Relaxed structures from a DFT study of these cases:
- Zn on In's site with added H near the interface of amorphous Al2O3 on bixbyite In2O3(001)
- Zn on In's site near the interface of amorphous Al2O3 on bixbyite In2O3(001)

They can include metastable forms and reference structures, such as a clean host or a free molecule. Learned potentials proposed many of the starting structures, and made any amorphous part.

A periodic cell (Al44In47O138Zn, charge +1), relaxed in HSE06:
230
Lattice="10.1571 0 0 0 10.1571 0 0 0 26.5713" pbc="T T T"
O 9.603 3.223 0.006
O 6.454 3.986 0.183
O 1.964 4.497 0.278
O 3.887 9.487 0.367
In 2.698 7.781 0.958
In 7.886 2.684 1.127
In 0.098 4.95 1.097
In 0.231 9.834 1.085
In 2.726 2.783 1.247
In 7.632 7.753 1.155
In 5.312 0.568 1.25
In 5.38 5.433 1.284
O 9.33 1.233 2.115
O 6.336 9.088 2.145
O 4.206 4.044 2.247
O 1.201 6.428 2.163
O 4.026 6.794 2.338
O 1.73 9.166 2.43
O 8.757 4.128 2.502
O 9.093 8.649 2.502
O 3.681 1.337 2.557
O 6.518 1.72 2.638
O 6.821 6.342 2.552
O 1.389 3.626 2.693
In 7.844 0.116 3.334
In 2.665 5.245 3.314
In 9.996 2.671 3.688
In 0.503 7.759 3.674
In 5.552 7.76 3.679
In 4.93 2.674 3.759
In 2.686 0.152 3.998
In 7.817 5.219 4.084
O 1.365 1.698 4.841
O 6.456 3.674 4.823
O 4.037 8.719 4.764
O 8.769 1.265 4.88
O 3.668 4.136 4.91
O 1.756 6.359 4.896
O 9.139 6.802 4.89
O 6.822 9.18 4.877
O 1.283 9.11 5.229
O 4.119 1.333 5.284
O 9.22 4.035 5.289
O 6.362 6.434 5.272
In 0.181 0.503 6.231
In 2.698 2.706 6.22
In 7.789 2.668 6.215
In 5.216 4.892 6.22
In 0.198 5.583 6.25
In 2.714 7.774 6.221
In 7.785 7.779 6.248
In 5.252 9.96 6.203
O 6.365 1.335 7.192
O 1.292 4.056 7.212
O 4.133 6.431 7.222
O 9.216 9.125 7.196
O 6.782 4.087 7.518
O 3.687 9.206 7.548
O 1.728 1.303 7.589
O 6.45 8.74 7.647
O 9.13 1.729 7.665
O 4.037 3.654 7.671
O 8.807 6.378 7.745
O 1.387 6.82 7.662
In 7.785 0.158 8.425
In 2.707 5.227 8.461
In 0.503 2.737 8.774
In 5.562 2.66 8.754
In 4.921 7.789 8.753
In 10.051 7.84 8.762
In 7.697 5.156 9.033
In 2.716 0.209 9.083
O 9.087 3.762 9.85
O 6.816 1.278 9.95
O 4.022 1.739 9.948
O 6.564 6.796 9.864
O 1.376 8.857 9.851
O 8.744 9.131 9.949
O 1.731 4.107 9.979
O 3.709 6.402 9.963
O 6.313 4.044 10.284
O 4.133 9.16 10.295
O 1.24 1.397 10.375
O 9.844 6.601 10.851
In 2.694 7.88 11.239
In 5.187 0.555 11.338
In 2.667 2.721 11.35
In 7.774 2.737 11.288
Zn 0.13 4.604 11.28
In 5.234 5.59 11.291
In 0.125 10.026 11.325
In 7.705 7.851 11.361
O 0.786 6.69 11.844
O 4.135 4.047 12.23
O 6.24 9.148 12.257
O 9.165 1.402 12.369
O 6.398 1.822 12.634
O 8.722 4.122 12.621
O 6.73 6.397 12.6
O 1.345 3.778 12.75
O 3.883 6.854 12.686
O 9.054 8.852 12.671
O 1.672 9.171 12.65
O 3.582 1.337 12.853
In 2.704 5.25 13.446
In 7.631 0.165 13.464
In 0.337 7.766 13.806
In 4.902 2.734 13.876
In 9.965 2.783 13.889
In 5.453 7.744 13.949
In 7.849 5.313 14.123
In 2.512 0.076 14.283
O 8.821 7.016 14.824
O 3.819 4.302 14.877
O 1.748 6.487 14.889
O 6.904 8.978 14.896
O 4.106 9.033 14.988
O 1.008 1.46 15.057
O 6.681 3.566 15.082
O 8.629 1.124 15.208
O 5.759 1.249 15.212
O 6.07 6.131 15.229
O 9.293 4.167 15.319
O 1.033 8.996 15.421
Al 7.213 2.003 15.8
Al 7.944 8.085 15.943
Al 4.748 0.117 16.083
Al 10.077 0.194 16.085
O 3.301 1.152 16.211
Al 6.032 4.742 16.257
O 1.57 3.865 16.363
Al 3.135 4.698 16.437
Al 1.593 7.307 16.537
Al 1.867 2.063 16.687
Al 0.014 4.77 16.694
O 9.095 9.058 16.918
O 0.076 6.496 17.146
O 4.677 4.005 17.165
O 7.025 7.582 17.346
O 7.449 4.873 17.394
O 2.831 6.115 17.445
O 0.611 1.07 17.523
O 7.276 2.05 17.562
O 5.536 9.886 17.589
O 1.456 8.458 17.964
O 9.743 3.917 18.28
Al 9.859 8.134 18.337
O 2.451 2.802 18.405
Al 7.978 3.463 18.409
Al 7.591 6.322 18.398
Al 4.181 3.146 18.619
Al 5.835 8.272 18.572
Al 6.502 0.789 18.721
O 4.116 7.919 18.904
Al 0.758 0.693 19.265
Al 1.075 3.588 19.312
Al 3.279 6.186 19.334
Al 2.598 8.7 19.287
O 5.005 1.769 19.401
O 6.223 6.592 19.412
O 8.909 6.949 19.431
O 4.261 4.564 19.644
O 6.813 9.385 19.587
O 9.745 9.525 19.59
O 2.465 0.246 19.731
O 6.915 3.89 19.719
O 7.713 1.425 20.041
O 0.31 2.191 20.145
O 1.841 4.941 20.119
O 2.111 7.339 20.272
Al 5.953 5.322 20.604
Al 8.242 9.82 20.65
Al 3.943 0.992 20.798
Al 6.504 2.555 20.93
O 4.293 6.247 21.221
Al 8.579 6.779 21.244
Al 3.73 4.255 21.426
O 3.115 2.485 21.488
Al 9.276 2.257 21.553
Al 1.671 6.175 21.604
O 7.329 5.668 21.731
O 5.546 1.226 21.753
O 5.468 3.945 21.788
O 7.908 8.366 21.793
O 3.753 9.499 21.779
O 9.203 0.527 22.002
O 10.069 6.12 21.987
O 7.776 2.94 22.108
Al 4.004 7.71 22.194
O 0.156 3.386 22.478
O 2.461 4.681 22.598
Al 1.833 2.865 22.791
O 2.412 7.354 22.85
O 1.521 0.98 22.95
Al 6.974 4.24 23.091
Al 2.959 10.154 23.216
Al 6.961 8.305 23.344
Al 0.029 0.087 23.402
Al 10.001 4.957 23.389
Al 5.753 1.195 23.495
O 5.242 7.733 23.485
O 0.141 8.588 23.97
O 6.925 10.029 23.988
O 4.131 0.924 24.136
O 6.188 2.739 24.179
O 8.472 4.697 24.161
O 6.161 5.392 24.184
O 7.976 7.412 24.449
Al 1.785 7.704 24.536
O 1.654 3.185 24.576
O 0.893 5.885 24.556
O 2.527 9.35 24.667
O 9.514 1.066 24.781
Al 4.857 6.351 24.9
Al 2.338 4.883 25.181
Al 7.533 5.834 25.244
O 4.117 4.586 25.269
Al 7.954 0.355 25.384
Al 9.483 7.798 25.41
O 3.161 6.812 25.465
Al 0.489 2.27 25.574
Al 5.279 3.277 25.584
Al 3.248 0.48 25.76
O 6.051 6.717 26.305
O 0.908 8.086 26.346
O 8.646 9.162 26.335
O 4.235 2.011 26.445
O 1.611 1.188 26.53
O 6.972 1.16 26.536
O 8.818 6.354 26.549

A periodic cell (Al44In47O138Zn, charge -1), relaxed in HSE06:
230
Lattice="10.1571 0 0 0 10.1571 0 0 0 26.5713" pbc="T T T"
O 6.432 3.988 0.179
O 1.935 4.481 0.251
O 3.865 9.487 0.363
In 2.67 7.778 0.964
In 7.862 2.687 1.134
In 0.084 4.942 1.101
In 0.205 9.84 1.088
In 7.613 7.758 1.161
In 5.283 0.573 1.262
In 2.707 2.791 1.254
In 5.354 5.438 1.282
O 9.306 1.244 2.106
O 1.194 6.432 2.143
O 6.311 9.094 2.137
O 4.185 4.046 2.246
O 4.005 6.796 2.333
O 1.712 9.172 2.419
O 8.731 4.134 2.487
O 6.795 6.346 2.532
O 9.075 8.668 2.479
O 3.656 1.344 2.559
O 6.489 1.73 2.636
O 1.359 3.638 2.684
In 7.821 0.128 3.347
In 2.65 5.245 3.337
In 9.974 2.675 3.706
In 0.482 7.761 3.666
In 5.522 7.768 3.689
In 4.909 2.685 3.785
In 2.662 0.158 4.014
In 7.789 5.227 4.08
O 1.349 1.704 4.843
O 6.441 3.683 4.834
O 9.104 6.811 4.802
O 4.002 8.728 4.763
O 8.745 1.278 4.873
O 3.657 4.137 4.918
O 1.727 6.367 4.88
O 6.787 9.189 4.86
O 6.317 6.44 5.239
O 1.252 9.116 5.213
O 4.096 1.335 5.284
O 9.203 4.038 5.26
In 0.155 5.59 6.241
In 2.671 7.779 6.238
In 7.757 7.781 6.232
In 5.228 9.972 6.231
In 0.159 0.501 6.253
In 2.684 2.708 6.256
In 7.779 2.705 6.257
In 5.22 4.904 6.27
O 6.342 1.367 7.186
O 1.268 4.053 7.2
O 4.09 6.442 7.206
O 9.184 9.119 7.183
O 8.729 6.357 7.543
O 3.642 9.211 7.548
O 1.717 1.291 7.596
O 9.126 1.729 7.639
O 6.8 4.135 7.566
O 1.333 6.819 7.646
O 6.407 8.76 7.626
O 4.03 3.668 7.681
In 7.759 0.177 8.419
In 2.664 5.237 8.47
In 0.492 2.735 8.808
In 5.578 2.717 8.803
In 4.862 7.798 8.77
In 9.946 7.766 8.791
In 2.677 0.173 9.127
In 7.805 5.24 9.126
O 6.415 6.828 9.832
O 6.795 1.298 9.943
O 4.016 1.738 9.938
O 9.101 3.667 9.857
O 1.33 8.76 9.884
O 8.729 9.225 9.933
O 1.693 4.135 9.991
O 3.642 6.391 9.96
O 6.368 4.076 10.309
O 9.196 6.436 10.327
O 4.079 9.154 10.323
O 1.255 1.356 10.356
In 5.198 0.543 11.329
In 2.655 2.716 11.339
In 7.822 2.75 11.292
Zn 0.12 4.932 11.28
In 5.251 5.614 11.281
In 2.658 7.796 11.302
In 7.748 7.776 11.272
In 0.121 10.001 11.305
O 4.152 4.039 12.161
O 6.301 9.143 12.214
O 1.229 6.416 12.324
O 9.184 1.366 12.38
O 6.438 1.824 12.63
O 8.803 4.138 12.623
O 6.798 6.373 12.598
O 9.098 8.772 12.632
O 4.027 6.874 12.681
O 1.679 9.195 12.655
O 3.639 1.306 12.843
O 1.421 3.62 12.797
In 7.683 0.134 13.416
In 2.707 5.256 13.354
In 4.925 2.75 13.832
In 0.398 7.72 13.759
In 10.019 2.764 13.87
In 5.522 7.749 13.906
In 7.902 5.304 14.113
In 2.565 0.063 14.262
O 3.872 4.304 14.803
O 8.926 6.978 14.855
O 6.98 8.961 14.867
O 4.167 9.055 14.981
O 1.056 1.396 15.071
O 6.725 3.577 15.072
O 8.672 1.108 15.204
O 5.795 1.264 15.212
O 6.154 6.172 15.247
O 2.12 6.266 15.247
O 9.343 4.144 15.34
O 1.103 8.877 15.428
Al 7.26 2.008 15.775
Al 7.989 8.055 15.926
Al 4.78 0.143 16.076
Al 10.131 0.164 16.069
Al 6.013 4.747 16.214
O 3.341 1.158 16.265
Al 3.055 4.939 16.264
O 1.614 3.86 16.417
Al 1.654 7.31 16.637
Al 1.908 2.074 16.703
Al 0.065 4.77 16.703
O 9.135 9.045 16.906
O 4.633 4.099 17.118
O 0.108 6.499 17.198
O 7.44 4.882 17.387
O 7.062 7.617 17.361
O 0.631 1.063 17.519
O 7.307 2.061 17.555
O 2.856 6.129 17.628
O 5.568 9.902 17.584
O 1.457 8.494 18.02
O 9.76 3.938 18.306
Al 9.857 8.127 18.339
Al 7.991 3.489 18.388
Al 7.578 6.323 18.39
O 2.449 2.761 18.468
Al 4.165 3.2 18.544
Al 5.853 8.305 18.569
Al 6.513 0.818 18.709
O 4.144 7.998 18.981
Al 0.757 0.695 19.252
Al 1.091 3.578 19.335
Al 2.594 8.706 19.341
O 5.013 1.82 19.385
Al 3.367 6.221 19.377
O 6.205 6.593 19.401
O 8.891 6.949 19.443
O 4.286 4.563 19.649
O 6.816 9.412 19.595
O 9.737 9.529 19.598
O 6.941 3.902 19.722
O 2.455 0.254 19.766
O 7.718 1.438 20.056
O 0.295 2.181 20.151
O 1.877 4.864 20.248
O 2.118 7.316 20.298
Al 5.941 5.306 20.586
Al 8.239 9.827 20.649
Al 3.925 1.016 20.77
Al 6.479 2.564 20.911
O 4.283 6.256 21.213
Al 8.561 6.778 21.242
Al 3.678 4.245 21.402
Al 9.242 2.256 21.533
O 3.093 2.476 21.509
Al 1.665 6.158 21.628
O 5.524 1.228 21.739
O 7.305 5.672 21.732
O 5.441 3.945 21.782
O 7.894 8.367 21.794
O 3.737 9.499 21.783
O 9.178 0.53 22.013
O 10.052 6.117 21.99
O 7.745 2.938 22.112
Al 3.983 7.716 22.189
O 0.133 3.385 22.477
O 2.482 4.671 22.68
Al 1.811 2.859 22.798
O 2.398 7.347 22.863
O 1.496 0.975 22.953
Al 6.938 4.242 23.081
Al 2.941 0.004 23.21
Al 6.939 8.306 23.336
Al 0.006 0.089 23.404
Al 9.967 4.952 23.387
Al 5.73 1.201 23.481
O 5.223 7.736 23.48
O 0.119 8.587 23.966
O 6.9 10.032 23.982
O 4.113 0.926 24.135
O 6.159 2.739 24.178
O 8.438 4.697 24.158
O 6.131 5.394 24.178
O 7.952 7.411 24.441
Al 1.764 7.706 24.544
O 1.628 3.159 24.58
O 0.863 5.876 24.552
O 2.507 9.354 24.661
O 9.488 1.063 24.785
Al 4.829 6.348 24.899
Al 2.316 4.861 25.145
Al 7.502 5.836 25.242
O 4.098 4.584 25.282
Al 7.925 0.357 25.382
Al 9.457 7.796 25.406
O 3.139 6.815 25.462
Al 0.463 2.263 25.582
Al 5.257 3.273 25.587
Al 3.226 0.48 25.76
O 6.025 6.717 26.294
O 0.885 8.085 26.333
O 8.618 9.162 26.324
O 4.209 2.01 26.443
O 1.586 1.181 26.533
O 6.943 1.165 26.532
O 8.792 6.358 26.541
O 9.572 3.224 26.568

A periodic cell (Al44In47O138Zn, net moment 1 μB), relaxed in HSE06:
230
Lattice="10.1571 0 0 0 10.1571 0 0 0 26.5713" pbc="T T T"
O 9.581 3.222 0.003
O 6.439 3.986 0.182
O 1.944 4.498 0.257
O 3.869 9.488 0.363
In 2.677 7.78 0.955
In 7.867 2.685 1.128
In 0.084 4.95 1.088
In 0.212 9.836 1.083
In 2.709 2.792 1.24
In 7.613 7.756 1.151
In 5.29 0.572 1.252
In 5.356 5.435 1.275
O 9.31 1.237 2.11
O 6.315 9.092 2.138
O 4.187 4.047 2.243
O 1.186 6.432 2.152
O 4.007 6.795 2.332
O 1.713 9.168 2.424
O 8.739 4.133 2.493
O 6.798 6.344 2.54
O 9.074 8.656 2.492
O 3.66 1.342 2.554
O 6.496 1.724 2.636
O 1.367 3.633 2.681
In 7.824 0.121 3.336
In 2.647 5.246 3.317
In 9.978 2.677 3.688
In 0.483 7.761 3.668
In 5.527 7.764 3.675
In 4.908 2.679 3.765
In 2.664 0.157 3.999
In 7.794 5.224 4.076
O 1.35 1.707 4.837
O 6.438 3.68 4.821
O 4.012 8.724 4.759
O 8.75 1.274 4.873
O 3.65 4.135 4.91
O 1.733 6.362 4.882
O 9.112 6.806 4.858
O 6.793 9.186 4.865
O 1.26 9.116 5.219
O 4.097 1.333 5.282
O 9.203 4.039 5.273
O 6.33 6.437 5.253
In 0.166 0.516 6.235
In 2.683 2.704 6.239
In 7.773 2.683 6.222
In 5.201 4.896 6.233
In 0.173 5.583 6.24
In 2.689 7.775 6.22
In 7.751 7.781 6.236
In 5.227 9.964 6.214
O 6.343 1.351 7.182
O 1.275 4.058 7.208
O 4.103 6.435 7.21
O 9.183 9.135 7.166
O 6.777 4.105 7.525
O 3.654 9.204 7.546
O 1.714 1.293 7.593
O 1.351 6.823 7.64
O 6.417 8.752 7.636
O 9.12 1.742 7.654
O 4.026 3.66 7.673
O 8.758 6.376 7.662
In 7.76 0.18 8.415
In 2.683 5.233 8.47
In 10.002 7.849 8.726
In 0.491 2.747 8.797
In 5.556 2.681 8.775
In 4.883 7.791 8.763
In 2.686 0.175 9.109
In 7.722 5.173 9.05
O 6.507 6.802 9.825
O 6.807 1.3 9.942
O 4.014 1.722 9.93
O 9.101 3.764 9.859
O 1.348 8.777 9.882
O 8.733 9.19 9.921
O 1.717 4.114 9.986
O 3.686 6.39 9.96
O 1.242 1.364 10.349
O 6.34 4.056 10.284
O 4.1 9.145 10.314
O 9.415 6.487 10.451
In 5.189 0.553 11.335
In 2.666 2.699 11.341
In 7.809 2.755 11.291
In 5.256 5.599 11.294
In 2.678 7.807 11.301
In 7.696 7.841 11.298
In 0.127 10.008 11.313
Zn 0.207 4.782 11.363
O 4.142 4.037 12.162
O 6.28 9.16 12.23
O 1.21 6.427 12.292
O 9.17 1.368 12.367
O 6.423 1.833 12.624
O 8.783 4.122 12.628
O 6.803 6.381 12.582
O 9.094 8.773 12.62
O 1.682 9.192 12.649
O 4.024 6.868 12.683
O 3.628 1.308 12.837
O 1.379 3.637 12.761
In 7.668 0.153 13.436
In 2.7 5.261 13.357
In 0.398 7.722 13.767
In 4.917 2.743 13.853
In 10 2.75 13.895
In 5.508 7.741 13.936
In 7.894 5.302 14.121
In 2.561 0.062 14.273
O 3.828 4.273 14.793
O 8.921 6.981 14.842
O 6.987 8.949 14.861
O 4.165 9.052 14.982
O 1.053 1.401 15.064
O 6.713 3.572 15.078
O 8.671 1.12 15.197
O 5.805 1.244 15.199
O 6.137 6.149 15.232
O 2.117 6.275 15.229
O 9.334 4.151 15.336
O 1.1 8.887 15.419
Al 7.254 2.008 15.785
Al 8.002 8.058 15.932
Al 4.78 0.14 16.08
Al 10.137 0.167 16.076
O 3.34 1.162 16.238
Al 6.027 4.745 16.238
Al 3.048 4.93 16.264
O 1.6 3.861 16.407
Al 1.655 7.299 16.644
Al 1.913 2.082 16.708
Al 0.053 4.768 16.711
O 9.139 9.051 16.906
O 4.629 4.098 17.108
O 0.101 6.499 17.186
O 7.452 4.879 17.39
O 7.063 7.606 17.352
O 0.638 1.065 17.517
O 7.303 2.062 17.555
O 2.847 6.123 17.618
O 5.57 9.901 17.582
O 1.46 8.493 18.013
O 9.762 3.935 18.309
Al 9.861 8.134 18.347
Al 7.995 3.48 18.404
Al 7.59 6.324 18.395
O 2.453 2.769 18.457
Al 4.17 3.205 18.547
Al 5.857 8.299 18.571
Al 6.51 0.817 18.714
O 4.144 7.989 18.967
Al 0.763 0.7 19.256
Al 1.097 3.582 19.339
Al 2.599 8.707 19.337
O 5.012 1.819 19.378
Al 3.36 6.219 19.377
O 6.215 6.598 19.401
O 8.901 6.954 19.442
O 4.29 4.569 19.646
O 6.821 9.411 19.591
O 9.741 9.535 19.596
O 6.939 3.908 19.722
O 2.461 0.257 19.759
O 7.719 1.444 20.048
O 0.302 2.186 20.152
O 1.885 4.872 20.242
O 2.117 7.319 20.293
Al 5.945 5.315 20.592
Al 8.242 9.832 20.65
Al 3.931 1.019 20.771
Al 6.486 2.57 20.915
O 4.288 6.261 21.21
Al 8.568 6.783 21.246
Al 3.686 4.248 21.405
Al 9.255 2.263 21.541
O 3.098 2.481 21.506
Al 1.671 6.164 21.628
O 5.531 1.233 21.736
O 7.311 5.679 21.734
O 5.447 3.951 21.783
O 7.901 8.372 21.794
O 3.743 9.502 21.78
O 9.184 0.535 22.011
O 10.059 6.121 21.991
O 7.755 2.945 22.11
Al 3.992 7.72 22.19
O 0.144 3.39 22.481
O 2.489 4.677 22.68
Al 1.821 2.864 22.803
O 2.406 7.352 22.86
O 1.502 0.98 22.955
Al 6.946 4.245 23.082
Al 2.946 0.006 23.208
Al 6.946 8.308 23.336
Al 0.012 0.091 23.402
Al 9.975 4.958 23.388
Al 5.736 1.202 23.479
O 5.23 7.736 23.482
O 0.126 8.589 23.967
O 6.905 10.033 23.982
O 4.118 0.928 24.133
O 6.167 2.74 24.176
O 8.447 4.698 24.159
O 6.138 5.394 24.183
O 7.959 7.414 24.443
Al 1.771 7.709 24.538
O 1.636 3.166 24.586
O 0.868 5.885 24.555
O 2.513 9.356 24.66
O 9.494 1.063 24.785
Al 4.838 6.355 24.898
Al 2.324 4.87 25.148
Al 7.512 5.837 25.239
O 4.106 4.59 25.292
Al 7.931 0.355 25.38
Al 9.466 7.796 25.404
O 3.146 6.819 25.461
Al 0.468 2.263 25.579
Al 5.265 3.276 25.584
Al 3.232 0.481 25.756
O 6.035 6.721 26.3
O 0.891 8.089 26.34
O 8.625 9.161 26.328
O 4.217 2.011 26.442
O 1.592 1.183 26.534
O 6.952 1.161 26.535
O 8.8 6.357 26.543

A periodic cell (Al44In47O138Zn, net moment 1 μB), relaxed in HSE06:
230
Lattice="10.1571 0 0 0 10.1571 0 0 0 26.5713" pbc="T T T"
O 6.46 3.994 0.163
O 1.96 4.486 0.265
O 3.889 9.482 0.352
In 2.695 7.779 0.961
In 7.885 2.684 1.124
In 0.102 4.943 1.103
In 0.23 9.834 1.086
In 5.311 0.563 1.248
In 2.729 2.781 1.248
In 7.639 7.752 1.159
In 5.386 5.433 1.286
O 9.329 1.235 2.101
O 6.337 9.086 2.135
O 4.21 4.039 2.235
O 1.207 6.43 2.15
O 4.029 6.79 2.326
O 1.734 9.165 2.416
O 3.683 1.332 2.545
O 8.756 4.126 2.49
O 6.828 6.339 2.542
O 9.099 8.65 2.49
O 6.519 1.72 2.624
O 1.386 3.631 2.681
In 7.845 0.115 3.334
In 2.671 5.245 3.317
In 9.998 2.67 3.689
In 0.505 7.754 3.674
In 5.555 7.757 3.682
In 4.934 2.67 3.758
In 2.69 0.148 3.997
In 7.819 5.215 4.084
O 1.371 1.694 4.83
O 6.461 3.668 4.816
O 4.036 8.718 4.755
O 8.773 1.26 4.872
O 3.672 4.131 4.9
O 1.757 6.355 4.888
O 9.141 6.797 4.878
O 6.824 9.177 4.87
O 1.284 9.105 5.218
O 4.123 1.33 5.275
O 9.225 4.028 5.278
O 6.363 6.43 5.261
In 0.185 0.496 6.229
In 2.701 2.703 6.22
In 7.792 2.663 6.215
In 5.218 4.891 6.22
In 0.2 5.576 6.25
In 2.719 7.77 6.22
In 7.791 7.773 6.248
In 5.255 9.958 6.205
O 6.367 1.331 7.195
O 1.295 4.049 7.208
O 4.138 6.428 7.22
O 9.224 9.12 7.198
O 6.784 4.084 7.514
O 3.69 9.203 7.546
O 1.73 1.296 7.583
O 6.456 8.735 7.643
O 9.131 1.721 7.66
O 4.037 3.65 7.668
O 8.818 6.37 7.74
O 1.397 6.815 7.66
In 7.79 0.147 8.428
In 2.711 5.223 8.465
In 0.504 2.729 8.768
In 5.562 2.654 8.752
In 4.926 7.783 8.751
In 10.064 7.834 8.756
In 7.697 5.151 9.029
In 2.719 0.205 9.081
O 9.083 3.746 9.85
O 6.566 6.79 9.872
O 1.38 8.85 9.862
O 6.821 1.262 9.958
O 4.024 1.736 9.954
O 1.733 4.096 9.979
O 3.71 6.4 9.971
O 8.754 9.102 9.958
O 6.312 4.032 10.286
O 4.143 9.161 10.297
O 1.239 1.391 10.376
O 9.947 6.545 10.947
In 2.71 7.889 11.248
In 5.193 0.552 11.336
In 2.667 2.715 11.346
In 7.772 2.728 11.286
Zn 0.124 4.574 11.27
In 5.239 5.586 11.287
In 0.129 10.019 11.326
In 7.7 7.846 11.367
O 0.884 6.701 11.934
O 4.129 4.05 12.229
O 6.239 9.144 12.272
O 9.167 1.391 12.38
O 6.4 1.819 12.646
O 8.713 4.106 12.637
O 6.732 6.392 12.612
O 3.893 6.863 12.703
O 9.056 8.841 12.683
O 1.675 9.192 12.668
O 1.337 3.769 12.751
O 3.584 1.344 12.867
In 2.686 5.263 13.418
In 7.637 0.161 13.462
In 0.349 7.771 13.819
In 4.901 2.749 13.867
In 9.96 2.781 13.889
In 5.45 7.751 13.952
In 7.853 5.317 14.124
In 2.517 0.089 14.287
O 8.83 7.017 14.843
O 3.813 4.324 14.862
O 1.762 6.473 14.928
O 6.903 8.987 14.907
O 4.101 9.039 15.006
O 1.008 1.466 15.072
O 6.68 3.575 15.089
O 8.628 1.128 15.219
O 5.749 1.263 15.225
O 6.074 6.148 15.246
O 9.296 4.172 15.331
O 1.039 8.996 15.442
Al 7.21 2.009 15.799
Al 7.942 8.089 15.946
Al 4.744 0.127 16.091
Al 10.076 0.201 16.091
O 3.299 1.16 16.238
Al 6.023 4.75 16.255
O 1.573 3.877 16.384
Al 3.123 4.74 16.41
Al 1.593 7.328 16.546
Al 1.865 2.072 16.696
Al 0.018 4.785 16.696
O 9.093 9.065 16.925
O 4.659 4.025 17.158
O 0.077 6.509 17.165
O 7.439 4.882 17.398
O 7.027 7.596 17.357
O 0.603 1.079 17.531
O 2.83 6.133 17.459
O 7.273 2.057 17.564
O 5.533 9.893 17.597
O 1.453 8.472 17.98
O 9.737 3.928 18.283
Al 9.855 8.136 18.34
O 2.441 2.794 18.422
Al 7.973 3.473 18.404
Al 7.586 6.33 18.401
Al 4.169 3.154 18.607
Al 5.832 8.281 18.575
Al 6.5 0.797 18.721
O 4.115 7.931 18.916
Al 0.754 0.697 19.267
Al 1.068 3.591 19.312
Al 3.272 6.189 19.332
Al 2.596 8.706 19.298
O 5.001 1.782 19.398
O 6.217 6.598 19.413
O 8.903 6.954 19.437
O 4.254 4.567 19.642
O 6.807 9.393 19.593
O 9.741 9.529 19.596
O 2.461 0.253 19.739
O 6.912 3.894 19.718
O 7.711 1.429 20.043
O 0.302 2.195 20.146
O 1.831 4.947 20.115
O 2.11 7.341 20.278
Al 5.948 5.325 20.602
Al 8.238 9.823 20.652
Al 3.939 0.999 20.793
Al 6.497 2.56 20.926
O 4.291 6.245 21.224
Al 8.574 6.782 21.247
Al 3.727 4.258 21.423
Al 9.268 2.258 21.55
O 3.112 2.489 21.486
Al 1.666 6.175 21.605
O 5.542 1.228 21.747
O 7.324 5.669 21.727
O 5.463 3.946 21.782
O 7.903 8.368 21.792
O 3.75 9.499 21.772
O 9.196 0.53 22.002
O 10.063 6.12 21.985
O 7.769 2.942 22.104
Al 3.999 7.71 22.192
O 0.149 3.388 22.473
O 2.455 4.682 22.59
Al 1.827 2.865 22.785
O 2.406 7.356 22.848
O 1.517 0.978 22.936
Al 6.968 4.24 23.09
Al 2.955 10.154 23.209
Al 6.956 8.306 23.343
Al 0.026 0.088 23.399
Al 9.993 4.956 23.389
Al 5.75 1.196 23.491
O 5.238 7.739 23.479
O 0.134 8.587 23.959
O 6.924 10.032 23.982
O 4.128 0.923 24.126
O 6.181 2.741 24.169
O 8.463 4.696 24.157
O 6.156 5.398 24.171
O 7.972 7.408 24.44
O 0.89 5.88 24.546
Al 1.779 7.705 24.539
O 1.652 3.182 24.564
O 2.522 9.351 24.658
O 9.513 1.069 24.773
Al 4.852 6.346 24.897
Al 2.336 4.882 25.174
Al 7.522 5.832 25.246
O 4.114 4.58 25.251
Al 7.955 0.358 25.379
Al 9.477 7.796 25.404
O 3.156 6.805 25.452
Al 0.491 2.271 25.572
Al 5.277 3.274 25.58
Al 3.246 0.481 25.756
O 6.045 6.713 26.293
O 0.908 8.079 26.328
O 8.645 9.163 26.324
O 4.234 2.01 26.433
O 1.613 1.187 26.518
O 6.966 1.168 26.52
O 8.815 6.356 26.538
O 9.599 3.226 26.564
